Relaxed structures from a DFT study of an adatom of Bi on free-standing monolayer GaS

They can include metastable forms and reference structures, such as a clean host or a free molecule. Learned potentials proposed many of the starting structures, and made any amorphous part.

A slab (BiGa72S72, charge -2, net moment 1 μB), relaxed in HSE06:
145
Lattice="21.5908 0 0 -10.7954 18.6982 0 0 0 21" pbc="T T F"
S -0.019 8.297 7.148
S 3.588 8.281 7.145
S 7.2 8.283 7.135
S 1.781 11.414 7.121
S 5.394 11.409 7.115
S 9.004 11.41 7.116
S 12.609 11.421 7.129
S 3.569 14.53 7.124
S 7.202 14.541 7.117
S 10.815 14.54 7.139
S 3.566 2.08 7.237
S 7.203 2.078 7.21
S 10.837 2.077 7.237
S 1.786 5.156 7.201
S 5.394 5.172 7.179
S 9.009 5.172 7.182
S 12.615 5.16 7.207
S -3.601 8.293 7.2
S 10.809 8.283 7.15
S 14.411 8.3 7.158
S -5.393 11.43 7.166
S -1.806 11.429 7.164
S -7.194 14.56 7.174
S -3.598 14.56 7.175
S -0.002 14.56 7.174
S -9.009 17.683 7.233
S -5.401 17.676 7.199
S -1.789 17.676 7.2
S 1.821 17.685 7.247
S 9.006 17.676 7.246
S -1.825 5.136 7.346
S 5.383 17.665 7.258
S -0.077 2.086 7.368
S 14.479 2.088 7.392
S 16.216 5.131 7.362
S 17.991 1.977 7.5
Ga 3.584 6.211 8.239
Ga 7.201 6.216 8.228
Ga 10.817 6.211 8.245
Ga -5.397 9.348 8.244
Ga -1.801 9.346 8.239
Ga 1.786 9.34 8.197
Ga 5.396 9.337 8.189
Ga 9.002 9.339 8.192
Ga 12.606 9.347 8.204
Ga -7.202 12.472 8.218
Ga -3.599 12.476 8.23
Ga 0.005 12.469 8.214
Ga 3.591 12.459 8.18
Ga 7.199 12.473 8.176
Ga 10.799 12.466 8.189
Ga -5.401 15.593 8.248
Ga -1.795 15.593 8.249
Ga 5.391 15.562 8.211
Ga 8.996 15.585 8.223
Ga 7.201 -0.001 8.269
Ga 10.812 -0.001 8.298
Ga 1.758 3.104 8.342
Ga 5.387 3.105 8.272
Ga 9.021 3.104 8.274
Ga 0.004 6.232 8.265
Ga 14.389 6.236 8.279
Ga 1.817 15.585 8.252
Ga 12.58 15.588 8.251
Ga -7.209 18.696 8.292
Ga 12.636 3.109 8.356
Ga -3.599 6.245 8.363
Ga 3.641 18.673 8.388
Ga 10.76 18.672 8.363
Ga 16.272 3.074 8.578
Ga 19.723 3.076 8.555
Ga 7.195 18.525 8.683
Ga 5.4 9.338 10.648
Ga 3.586 12.44 10.638
Ga 7.2 12.458 10.635
Ga 10.797 12.461 10.648
Ga 5.389 3.107 10.732
Ga 9.026 3.107 10.735
Ga 3.593 6.22 10.7
Ga 7.201 6.222 10.688
Ga 10.809 6.221 10.706
Ga 0.045 6.32 10.706
Ga 14.344 6.332 10.721
Ga 8.997 9.342 10.652
Ga -5.408 9.387 10.708
Ga -1.79 9.383 10.703
Ga 1.804 9.369 10.656
Ga 12.584 9.384 10.664
Ga -7.208 12.482 10.679
Ga -3.599 12.489 10.69
Ga 0.011 12.477 10.676
Ga 5.372 15.499 10.656
Ga -5.401 15.593 10.709
Ga -1.795 15.592 10.71
Ga 1.819 15.573 10.718
Ga 9.002 15.56 10.674
Ga 12.577 15.578 10.716
Ga -3.595 18.696 10.729
Ga 1.741 3.109 10.802
Ga 12.682 3.107 10.817
Ga -3.601 6.316 10.815
Ga -7.205 18.695 10.75
Ga 0.014 18.696 10.756
Ga 10.75 18.651 10.828
Ga 3.658 18.656 10.854
Ga 16.306 3.183 11.076
Ga 19.708 3.154 11.05
Ga 17.958 0.145 11.284
S 3.603 8.319 11.724
S 7.198 8.308 11.726
S 10.791 8.323 11.729
S 1.802 11.421 11.731
S 5.398 11.405 11.698
S 8.996 11.407 11.705
S 12.585 11.44 11.736
S -1.793 11.467 11.75
S 7.197 14.483 11.722
S 10.809 14.478 11.749
S 3.602 2.079 11.816
S 7.204 2.079 11.789
S 10.808 2.078 11.823
S 1.809 5.228 11.805
S 5.405 5.201 11.769
S 8.994 5.201 11.772
S 12.586 5.232 11.816
S -1.705 5.413 11.831
S -3.597 8.426 11.811
S 0.034 8.395 11.771
S 14.354 8.411 11.779
S -5.404 11.471 11.753
S 3.569 14.445 11.751
S -7.193 14.541 11.761
S -0.004 14.537 11.759
S -3.598 14.555 11.767
S -8.962 17.631 11.82
S 1.767 17.627 11.825
S -5.387 17.657 11.795
S -1.807 17.655 11.798
S 0.003 2.045 11.926
S 16.096 5.435 11.85
S 5.278 17.402 11.878
S 9.098 17.475 11.895
S 14.434 2.049 11.955
S 18.015 3.164 12.648
Bi 17.668 0.965 13.885

A slab (BiGa72S72, charge -1), relaxed in HSE06:
145
Lattice="21.5908 0 0 -10.7954 18.6982 0 0 0 21" pbc="T T F"
S 5.394 5.169 7.241
S 9.003 5.169 7.244
S -0.012 8.319 7.203
S 3.592 8.285 7.209
S 7.198 8.282 7.203
S 10.802 8.287 7.213
S 14.402 8.321 7.21
S -5.398 11.444 7.235
S -1.804 11.443 7.233
S 1.789 11.43 7.196
S 5.395 11.41 7.201
S 8.999 11.411 7.203
S 12.6 11.435 7.203
S 3.59 14.548 7.229
S 7.198 14.534 7.22
S 10.795 14.555 7.237
S 3.567 2.074 7.304
S 7.199 2.074 7.276
S 10.829 2.072 7.305
S 1.79 5.162 7.261
S 12.606 5.164 7.265
S -3.601 8.308 7.261
S -7.211 14.57 7.264
S -3.6 14.568 7.25
S 0.01 14.569 7.263
S -9.041 17.682 7.327
S -5.412 17.676 7.278
S -1.785 17.676 7.279
S 1.844 17.682 7.335
S -0.059 2.079 7.409
S 14.453 2.078 7.421
S -1.811 5.17 7.373
S 16.201 5.17 7.376
S 5.466 17.689 7.526
S 8.919 17.697 7.523
S 17.99 2.033 7.558
Ga 7.197 0 8.341
Ga 5.388 3.106 8.337
Ga 9.011 3.105 8.339
Ga 3.592 6.215 8.301
Ga 7.199 6.214 8.293
Ga 10.804 6.215 8.305
Ga 0.022 6.261 8.315
Ga 14.371 6.262 8.323
Ga 5.397 9.33 8.263
Ga 8.997 9.331 8.266
Ga -5.404 9.362 8.303
Ga -1.795 9.36 8.3
Ga 1.796 9.351 8.261
Ga 12.594 9.355 8.267
Ga -3.6 12.484 8.302
Ga 0.007 12.474 8.292
Ga 3.595 12.456 8.267
Ga 7.197 12.454 8.275
Ga 10.793 12.462 8.274
Ga 14.383 12.476 8.295
Ga -5.404 15.594 8.328
Ga -1.796 15.594 8.328
Ga 3.578 -0.001 8.369
Ga 10.814 -0.001 8.373
Ga 1.772 3.112 8.4
Ga 12.619 3.114 8.408
Ga -3.6 6.258 8.402
Ga 5.403 15.514 8.353
Ga 8.983 15.527 8.361
Ga 1.822 15.585 8.351
Ga 12.569 15.588 8.351
Ga 14.409 0.002 8.497
Ga 21.574 0.003 8.483
Ga 19.775 3.132 8.549
Ga 16.21 3.135 8.559
Ga 17.985 0.019 8.814
Ga 5.4 9.322 10.722
Ga 8.995 9.324 10.725
Ga 1.81 9.369 10.721
Ga 12.579 9.377 10.727
Ga 3.578 12.412 10.727
Ga 7.198 12.423 10.737
Ga 10.806 12.428 10.734
Ga 7.197 -0.001 10.801
Ga 5.389 3.109 10.798
Ga 9.015 3.107 10.8
Ga 3.602 6.221 10.762
Ga 7.199 6.215 10.754
Ga 10.796 6.22 10.766
Ga 0.07 6.35 10.759
Ga 14.323 6.352 10.768
Ga -5.413 9.392 10.767
Ga -1.786 9.39 10.764
Ga -3.6 12.491 10.762
Ga 0.008 12.473 10.754
Ga 14.383 12.476 10.757
Ga 5.348 15.4 10.788
Ga 9.029 15.442 10.8
Ga -5.4 15.591 10.789
Ga -1.8 15.59 10.789
Ga 1.814 15.564 10.818
Ga 12.576 15.569 10.818
Ga -7.207 18.691 10.83
Ga 0.009 18.692 10.834
Ga 1.755 3.113 10.864
Ga 12.656 3.11 10.872
Ga -3.6 6.323 10.857
Ga 10.774 18.664 10.936
Ga -1.773 3.26 11.02
Ga 16.194 3.269 11.031
Ga 3.623 18.665 10.953
Ga 7.161 18.635 11.375
S 5.403 5.197 11.838
S 8.993 5.197 11.839
S 3.599 8.311 11.795
S 7.197 8.295 11.801
S 10.793 8.312 11.799
S 0.037 8.404 11.837
S 14.353 8.411 11.841
S 1.792 11.408 11.813
S 5.39 11.381 11.787
S 9.001 11.382 11.792
S 12.594 11.42 11.816
S -5.403 11.466 11.825
S -1.798 11.463 11.823
S -7.19 14.536 11.845
S -0.012 14.532 11.843
S -3.601 14.552 11.848
S 3.598 2.08 11.885
S 7.199 2.079 11.859
S 10.804 2.079 11.888
S 1.812 5.232 11.861
S 12.583 5.233 11.867
S -1.686 5.442 11.884
S 16.081 5.449 11.895
S -3.598 8.42 11.86
S 3.542 14.405 11.87
S 7.195 14.436 11.862
S 10.836 14.43 11.87
S 5.243 17.345 11.947
S -8.961 17.629 11.922
S 1.76 17.625 11.925
S -5.389 17.658 11.871
S -1.81 17.656 11.873
S -0.008 2.075 12.002
S 14.43 2.076 12.014
S 9.126 17.402 11.952
S 18.01 3.114 12.422
Bi 17.79 1 13.804

A slab (BiGa72S72, charge +2, net moment 1 μB), relaxed in rev-vdW-DF2:
145
Lattice="21.6599 0 0 -10.83 18.7581 0 0 0 21" pbc="T T F"
S -7.162 14.556 7.204
S 10.796 14.572 7.237
S -9.026 17.755 7.237
S -0.005 2.114 7.292
S 3.617 2.092 7.348
S 7.224 2.09 7.33
S 10.827 2.088 7.324
S 14.431 2.09 7.315
S 18.038 2.1 7.31
S -1.807 5.219 7.32
S 1.81 5.214 7.328
S 5.418 5.21 7.336
S 9.024 5.211 7.333
S 12.631 5.212 7.324
S 16.24 5.217 7.317
S -3.608 8.335 7.32
S 0.005 8.336 7.325
S 3.615 8.334 7.334
S 7.221 8.335 7.336
S 10.827 8.331 7.33
S 14.438 8.335 7.321
S -5.402 11.449 7.309
S -1.796 11.458 7.316
S 1.809 11.46 7.325
S 5.414 11.458 7.328
S 9.022 11.454 7.348
S 12.633 11.451 7.325
S -3.591 14.586 7.309
S 0.003 14.589 7.32
S 3.602 14.587 7.319
S 7.192 14.58 7.292
S -5.406 17.724 7.325
S -1.804 17.719 7.321
S 1.797 17.717 7.317
S 5.396 17.719 7.31
S 8.994 17.734 7.253
Ga -8.994 15.614 8.139
Ga 21.63 0.022 8.302
Ga 8.991 15.647 8.301
Ga 7.247 0.016 8.418
Ga 10.832 0.007 8.416
Ga 14.418 0.012 8.408
Ga 18.016 0.02 8.376
Ga 1.798 3.144 8.41
Ga 5.44 3.141 8.432
Ga 9.035 3.131 8.425
Ga 12.63 3.13 8.417
Ga 16.224 3.139 8.408
Ga 19.838 3.145 8.401
Ga 7.225 6.25 8.43
Ga 10.831 6.242 8.425
Ga 14.435 6.247 8.416
Ga -0.002 6.259 8.418
Ga 3.614 6.256 8.428
Ga 18.043 6.255 8.414
Ga 12.635 9.348 8.418
Ga -1.801 9.376 8.415
Ga 1.806 9.378 8.422
Ga 5.414 9.374 8.428
Ga 9.025 9.351 8.431
Ga 16.25 9.363 8.412
Ga -7.199 12.493 8.364
Ga -3.593 12.496 8.401
Ga 0.005 12.504 8.415
Ga 3.604 12.504 8.418
Ga 7.201 12.503 8.41
Ga 10.832 12.508 8.356
Ga -5.394 15.62 8.364
Ga -1.789 15.636 8.412
Ga 1.8 15.636 8.414
Ga 5.391 15.638 8.401
Ga -7.222 18.755 8.357
Ga -8.891 15.556 10.57
Ga 17.976 0.043 10.846
Ga 3.761 0.07 10.842
Ga 21.532 0.076 10.759
Ga 10.845 12.339 10.842
Ga -7.196 12.466 10.832
Ga -5.369 15.631 10.832
Ga 8.894 15.705 10.759
Ga 7.272 0.02 10.881
Ga 10.838 0.007 10.879
Ga 14.414 0.014 10.87
Ga 1.801 3.137 10.869
Ga 5.45 3.149 10.893
Ga 9.039 3.131 10.888
Ga 12.631 3.129 10.879
Ga 16.22 3.142 10.871
Ga 19.828 3.149 10.865
Ga 7.226 6.249 10.894
Ga 10.833 6.238 10.888
Ga 14.438 6.242 10.879
Ga -0.001 6.256 10.88
Ga 3.612 6.255 10.89
Ga 18.043 6.255 10.877
Ga 9.023 9.337 10.893
Ga 12.644 9.324 10.881
Ga -1.801 9.376 10.877
Ga 1.806 9.379 10.883
Ga 5.415 9.376 10.89
Ga 16.251 9.362 10.873
Ga -3.594 12.496 10.862
Ga 0.005 12.504 10.877
Ga 3.607 12.505 10.879
Ga 7.209 12.504 10.869
Ga -1.787 15.635 10.873
Ga 1.8 15.637 10.877
Ga 5.382 15.643 10.865
S 10.859 14.669 11.781
S -9.08 17.651 11.784
S -7.241 14.601 11.901
S 8.999 17.731 11.922
S -0.011 2.065 11.952
S 3.612 2.081 11.976
S 7.231 2.084 11.991
S 10.834 2.084 11.981
S 14.435 2.087 11.973
S 18.036 2.093 11.962
S -1.808 5.209 11.973
S 1.802 5.198 11.978
S 5.416 5.213 11.994
S 9.028 5.209 11.988
S 12.638 5.208 11.981
S 16.243 5.212 11.976
S -3.609 8.337 11.974
S 0.001 8.334 11.976
S 3.611 8.337 11.983
S 7.218 8.335 11.994
S 10.835 8.328 11.991
S 14.449 8.329 11.981
S -5.416 11.467 11.955
S -1.805 11.464 11.97
S 1.808 11.465 11.976
S 5.425 11.473 11.977
S 9.029 11.463 11.976
S 12.66 11.45 11.966
S -3.614 14.589 11.955
S 0.001 14.589 11.974
S 3.61 14.593 11.973
S 7.231 14.609 11.952
S -5.391 17.701 11.966
S -1.794 17.713 11.981
S 1.803 17.717 11.976
S 5.4 17.724 11.962
Bi 11.732 16.149 13.796

A slab (BiGa72S72, charge +1, net moment 2 μB), relaxed in rev-vdW-DF2:
145
Lattice="21.6599 0 0 -10.83 18.7581 0 0 0 21" pbc="T T F"
S 0.005 2.102 6.975
S 3.613 2.086 7.005
S 7.221 2.085 7.001
S 10.828 2.085 6.999
S 14.436 2.087 6.999
S 18.046 2.101 6.977
S -1.805 5.214 7.001
S 1.808 5.214 7.002
S 5.416 5.211 7.002
S 9.024 5.211 7
S 12.633 5.211 6.999
S 16.243 5.214 6.998
S -3.61 8.338 7.001
S 0.001 8.337 7.001
S 3.61 8.337 7.002
S 7.22 8.336 7.002
S 10.83 8.335 7.001
S 14.44 8.337 7.001
S -5.415 11.463 7.001
S -1.805 11.463 7.001
S 1.805 11.462 7.001
S 5.413 11.459 7.001
S 9.025 11.459 7.005
S 12.636 11.459 7.003
S -7.217 14.588 7.003
S -3.61 14.589 7.001
S -0.001 14.589 7
S 3.607 14.587 6.999
S 7.207 14.576 6.977
S 10.843 14.576 6.978
S -9.007 17.711 6.978
S -5.411 17.716 7.002
S -1.806 17.716 7.001
S 1.8 17.716 6.998
S 5.398 17.711 6.976
S 9.025 17.715 6.998
Ga 0.025 0.015 8.016
Ga 18.026 0.014 8.016
Ga 9.025 15.603 8.017
Ga 3.624 0.003 8.088
Ga 7.226 0.003 8.094
Ga 10.825 0.003 8.091
Ga 14.426 0.004 8.083
Ga -1.804 3.133 8.073
Ga 1.814 3.137 8.087
Ga 5.424 3.132 8.095
Ga 9.025 3.129 8.093
Ga 12.626 3.131 8.091
Ga 16.234 3.137 8.084
Ga -3.614 6.258 8.091
Ga 0.003 6.258 8.093
Ga 3.616 6.256 8.095
Ga 7.222 6.251 8.094
Ga 10.828 6.251 8.093
Ga 14.434 6.255 8.092
Ga -5.415 9.379 8.093
Ga -1.805 9.38 8.093
Ga 1.805 9.379 8.094
Ga 5.415 9.373 8.094
Ga 9.025 9.368 8.095
Ga 12.634 9.372 8.094
Ga -7.217 12.499 8.093
Ga -3.609 12.504 8.093
Ga -0.001 12.504 8.092
Ga 3.606 12.499 8.092
Ga 7.215 12.491 8.088
Ga 10.833 12.491 8.088
Ga -9.02 15.628 8.075
Ga -5.408 15.632 8.093
Ga -1.805 15.632 8.093
Ga 1.798 15.632 8.09
Ga 5.409 15.628 8.073
Ga 14.41 0.01 10.547
Ga 0.135 0.078 10.471
Ga 17.918 0.075 10.468
Ga -1.804 3.134 10.534
Ga 16.222 3.148 10.548
Ga 9.027 15.476 10.47
Ga -9.017 15.626 10.537
Ga 1.799 15.632 10.55
Ga 5.408 15.627 10.534
Ga 3.64 0.008 10.552
Ga 7.228 0.004 10.555
Ga 10.822 0.004 10.552
Ga 1.828 3.147 10.552
Ga 5.428 3.133 10.555
Ga 9.025 3.129 10.554
Ga 12.622 3.133 10.552
Ga -3.613 6.258 10.551
Ga 0.003 6.258 10.552
Ga 3.618 6.257 10.556
Ga 7.223 6.251 10.555
Ga 10.827 6.251 10.554
Ga 14.432 6.257 10.553
Ga -5.415 9.379 10.554
Ga -1.805 9.38 10.554
Ga 1.805 9.378 10.555
Ga 5.415 9.37 10.555
Ga 9.025 9.364 10.555
Ga 12.635 9.369 10.555
Ga -7.217 12.5 10.553
Ga -3.609 12.504 10.554
Ga -0.001 12.505 10.553
Ga 3.607 12.5 10.552
Ga 7.212 12.475 10.552
Ga 10.838 12.475 10.552
Ga -5.408 15.632 10.553
Ga -1.805 15.632 10.554
S 9.025 17.716 11.417
S 0.003 2.086 11.643
S 3.615 2.087 11.647
S 10.828 2.085 11.648
S 14.435 2.087 11.643
S 18.046 2.085 11.638
S -1.805 5.202 11.639
S 9.025 5.21 11.649
S 12.633 5.211 11.648
S 16.242 5.215 11.648
S -3.609 8.335 11.647
S -0.001 8.336 11.648
S 14.44 8.336 11.649
S -5.415 11.464 11.648
S -1.805 11.463 11.647
S 1.806 11.464 11.647
S 9.025 11.457 11.647
S -7.227 14.593 11.641
S -3.611 14.589 11.648
S 0.002 14.59 11.646
S 3.617 14.594 11.639
S 7.221 14.586 11.641
S 10.83 14.585 11.644
S -9.022 17.718 11.642
S -1.804 17.716 11.649
S 1.8 17.716 11.647
S 5.412 17.718 11.639
S 7.223 2.085 11.65
S 1.808 5.215 11.65
S 5.417 5.212 11.651
S 3.61 8.337 11.651
S 7.22 8.334 11.651
S 10.831 8.334 11.651
S 5.412 11.459 11.65
S 12.638 11.458 11.65
S -5.409 17.716 11.651
Bi 9.026 17.713 14.025

A slab (BiGa72S72, net moment 3 μB), relaxed in r2SCAN+rVV10:
145
Lattice="21.4627 0 0 -10.7314 18.5873 0 0 0 21" pbc="T T F"
S 0 2.065 6.594
S 3.577 2.068 6.589
S 7.154 2.065 6.591
S 10.731 2.065 6.591
S 14.309 2.065 6.591
S 17.886 2.068 6.589
S -1.788 5.163 6.594
S 1.788 5.163 6.594
S 5.366 5.164 6.592
S 8.943 5.163 6.591
S 12.52 5.163 6.591
S 16.097 5.164 6.592
S -3.577 8.261 6.593
S 0 8.261 6.594
S 3.577 8.261 6.593
S 7.154 8.261 6.592
S 10.731 8.261 6.591
S 14.309 8.261 6.592
S -5.365 11.359 6.594
S -1.788 11.359 6.594
S 1.789 11.359 6.594
S 5.366 11.359 6.594
S 8.941 11.358 6.589
S 12.522 11.358 6.589
S -7.155 14.457 6.594
S -3.577 14.456 6.594
S 0 14.456 6.593
S 3.577 14.456 6.594
S 7.155 14.457 6.594
S 10.731 14.457 6.594
S -8.943 17.554 6.594
S -5.364 17.553 6.589
S -1.788 17.554 6.592
S 1.788 17.554 6.592
S 5.364 17.553 6.589
S 8.943 17.554 6.594
Ga 0 0 7.668
Ga 3.581 0.002 7.661
Ga 7.154 0 7.665
Ga 10.731 0 7.666
Ga 14.309 0 7.665
Ga 17.882 0.002 7.661
Ga -1.789 3.097 7.667
Ga 1.789 3.098 7.667
Ga 5.366 3.098 7.665
Ga 8.943 3.098 7.665
Ga 12.52 3.098 7.665
Ga 16.097 3.098 7.665
Ga -3.577 6.196 7.667
Ga 0 6.196 7.668
Ga 3.577 6.196 7.667
Ga 7.154 6.196 7.666
Ga 10.731 6.196 7.665
Ga 14.309 6.196 7.666
Ga -5.366 9.294 7.667
Ga -1.788 9.294 7.668
Ga 1.789 9.294 7.668
Ga 5.366 9.294 7.667
Ga 8.942 9.294 7.665
Ga 12.52 9.294 7.665
Ga -7.155 12.392 7.667
Ga -3.577 12.391 7.668
Ga 0 12.391 7.668
Ga 3.577 12.391 7.668
Ga 7.155 12.392 7.667
Ga 10.732 12.388 7.661
Ga -8.943 15.489 7.669
Ga -5.366 15.49 7.667
Ga -1.788 15.489 7.667
Ga 1.789 15.489 7.667
Ga 5.366 15.49 7.667
Ga 8.943 15.489 7.669
Ga 0 0.001 10.106
Ga 3.582 0.002 10.097
Ga 7.155 0 10.102
Ga 10.731 0 10.103
Ga 14.308 0 10.102
Ga 17.881 0.003 10.097
Ga -1.788 3.097 10.105
Ga 1.789 3.097 10.105
Ga 5.366 3.098 10.102
Ga 8.943 3.098 10.102
Ga 12.52 3.098 10.102
Ga 16.097 3.098 10.102
Ga -3.577 6.196 10.104
Ga 0 6.196 10.105
Ga 3.577 6.196 10.104
Ga 7.154 6.196 10.103
Ga 10.731 6.196 10.102
Ga 14.308 6.196 10.103
Ga -5.366 9.294 10.104
Ga -1.788 9.294 10.105
Ga 1.789 9.294 10.105
Ga 5.366 9.294 10.104
Ga 8.943 9.293 10.102
Ga 12.52 9.294 10.102
Ga -7.155 12.392 10.105
Ga -3.577 12.392 10.105
Ga 0 12.391 10.105
Ga 3.577 12.392 10.105
Ga 7.155 12.392 10.105
Ga 10.732 12.386 10.097
Ga -8.941 15.489 10.106
Ga -5.366 15.49 10.105
Ga -1.788 15.49 10.104
Ga 1.789 15.49 10.104
Ga 5.366 15.49 10.105
Ga 8.941 15.489 10.107
S 0 2.065 11.181
S 3.578 2.065 11.177
S 7.154 2.065 11.176
S 10.731 2.065 11.177
S 14.309 2.065 11.176
S 17.885 2.065 11.177
S -1.789 5.163 11.178
S 1.789 5.163 11.178
S 5.366 5.163 11.177
S 8.943 5.163 11.177
S 12.52 5.163 11.177
S 16.097 5.163 11.177
S -3.577 8.261 11.178
S 0 8.261 11.179
S 3.577 8.261 11.178
S 7.155 8.261 11.177
S 10.731 8.261 11.176
S 14.308 8.261 11.177
S -5.366 11.359 11.178
S -1.789 11.359 11.179
S 1.789 11.359 11.179
S 5.366 11.359 11.178
S 8.944 11.358 11.177
S 12.519 11.358 11.177
S -7.154 14.457 11.181
S -3.577 14.457 11.178
S 0 14.457 11.178
S 3.577 14.457 11.178
S 7.155 14.457 11.182
S 10.731 14.451 11.176
S -8.938 17.558 11.176
S -5.365 17.556 11.177
S -1.788 17.555 11.177
S 1.789 17.555 11.177
S 5.366 17.556 11.177
S 8.938 17.558 11.176
Bi 10.732 16.517 14.411

A slab (BiGa72S72, net moment 3 μB), relaxed in rev-vdW-DF2:
145
Lattice="21.6599 0 0 -10.83 18.7581 0 0 0 21" pbc="T T F"
S 0 2.083 6.664
S 3.609 2.087 6.656
S 7.219 2.083 6.656
S 10.83 2.083 6.654
S 14.441 2.083 6.655
S 18.051 2.087 6.655
S -1.804 5.21 6.66
S 1.804 5.21 6.66
S 5.414 5.211 6.656
S 9.024 5.21 6.653
S 12.635 5.21 6.653
S 16.246 5.211 6.655
S -3.609 8.337 6.657
S 0 8.336 6.658
S 3.609 8.337 6.657
S 7.219 8.336 6.654
S 10.83 8.337 6.654
S 14.441 8.337 6.655
S -5.415 11.464 6.659
S -1.805 11.463 6.658
S 1.805 11.463 6.658
S 5.415 11.464 6.659
S 9.021 11.462 6.653
S 12.639 11.462 6.653
S -7.221 14.59 6.663
S -3.611 14.589 6.66
S 0 14.589 6.657
S 3.611 14.589 6.659
S 7.221 14.59 6.662
S 10.83 14.591 6.662
S -9.026 17.715 6.663
S -5.413 17.713 6.656
S -1.805 17.715 6.656
S 1.805 17.715 6.655
S 5.413 17.713 6.654
S 9.026 17.715 6.663
Ga 3.614 0.002 7.747
Ga 7.22 -0.001 7.748
Ga 10.83 -0.001 7.746
Ga 14.439 -0.001 7.748
Ga 18.045 0.002 7.746
Ga 5.415 3.127 7.748
Ga 9.025 3.126 7.745
Ga 12.635 3.126 7.745
Ga 16.245 3.127 7.748
Ga -3.61 6.252 7.749
Ga 3.61 6.253 7.75
Ga 7.22 6.252 7.746
Ga 10.83 6.252 7.744
Ga 14.44 6.252 7.745
Ga -5.415 9.378 7.748
Ga -1.805 9.379 7.75
Ga 1.805 9.379 7.749
Ga 5.415 9.378 7.748
Ga 9.024 9.378 7.746
Ga 12.636 9.378 7.746
Ga 0 12.505 7.749
Ga 3.609 12.505 7.75
Ga 10.83 12.5 7.743
Ga -1.805 15.632 7.749
Ga 1.805 15.632 7.749
Ga 0 -0.001 7.755
Ga -1.805 3.126 7.754
Ga 1.805 3.126 7.754
Ga 0 6.253 7.751
Ga -7.22 12.505 7.752
Ga -3.61 12.505 7.751
Ga 7.22 12.505 7.751
Ga -9.026 15.632 7.754
Ga -5.415 15.632 7.753
Ga 5.415 15.631 7.752
Ga 9.026 15.632 7.754
Ga 0 0.001 10.217
Ga 3.613 0.002 10.206
Ga 7.22 0 10.209
Ga 10.83 0 10.206
Ga 14.44 0 10.207
Ga 18.046 0.002 10.205
Ga -1.806 3.126 10.214
Ga 1.806 3.126 10.214
Ga 5.415 3.126 10.209
Ga 9.025 3.126 10.205
Ga 12.635 3.126 10.205
Ga 16.245 3.126 10.208
Ga -3.611 6.253 10.209
Ga 0 6.253 10.211
Ga 3.61 6.253 10.209
Ga 7.22 6.252 10.206
Ga 10.83 6.252 10.204
Ga 14.44 6.252 10.206
Ga -5.415 9.378 10.208
Ga -1.805 9.379 10.21
Ga 1.805 9.379 10.209
Ga 5.415 9.378 10.208
Ga 9.025 9.379 10.206
Ga 12.635 9.379 10.207
Ga -7.221 12.505 10.212
Ga -3.61 12.505 10.21
Ga 0 12.505 10.209
Ga 3.61 12.505 10.21
Ga 7.221 12.504 10.211
Ga 10.83 12.5 10.203
Ga -9.024 15.631 10.216
Ga -5.415 15.632 10.213
Ga -1.805 15.632 10.209
Ga 1.805 15.632 10.209
Ga 5.415 15.632 10.212
Ga 9.024 15.631 10.215
S 0 2.085 11.309
S 3.612 2.085 11.304
S 7.221 2.085 11.298
S 10.83 2.085 11.297
S 14.439 2.085 11.297
S 18.047 2.085 11.303
S -1.806 5.211 11.303
S 1.806 5.211 11.303
S 5.416 5.211 11.3
S 9.026 5.21 11.297
S 12.634 5.21 11.296
S 16.243 5.211 11.299
S -3.61 8.337 11.301
S 0 8.337 11.302
S 3.61 8.337 11.3
S 7.221 8.336 11.298
S 10.83 8.336 11.296
S 14.439 8.336 11.298
S -5.415 11.462 11.301
S -1.805 11.463 11.302
S 1.805 11.463 11.301
S 5.415 11.462 11.301
S 9.026 11.461 11.301
S 12.634 11.46 11.301
S -7.219 14.588 11.307
S -3.609 14.589 11.302
S 0 14.59 11.301
S 3.609 14.589 11.301
S 7.219 14.589 11.306
S 10.83 14.583 11.308
S -9.02 17.719 11.31
S -5.413 17.717 11.303
S -1.804 17.717 11.299
S 1.804 17.716 11.299
S 5.413 17.717 11.302
S 9.02 17.719 11.31
Bi 10.828 16.665 14.347
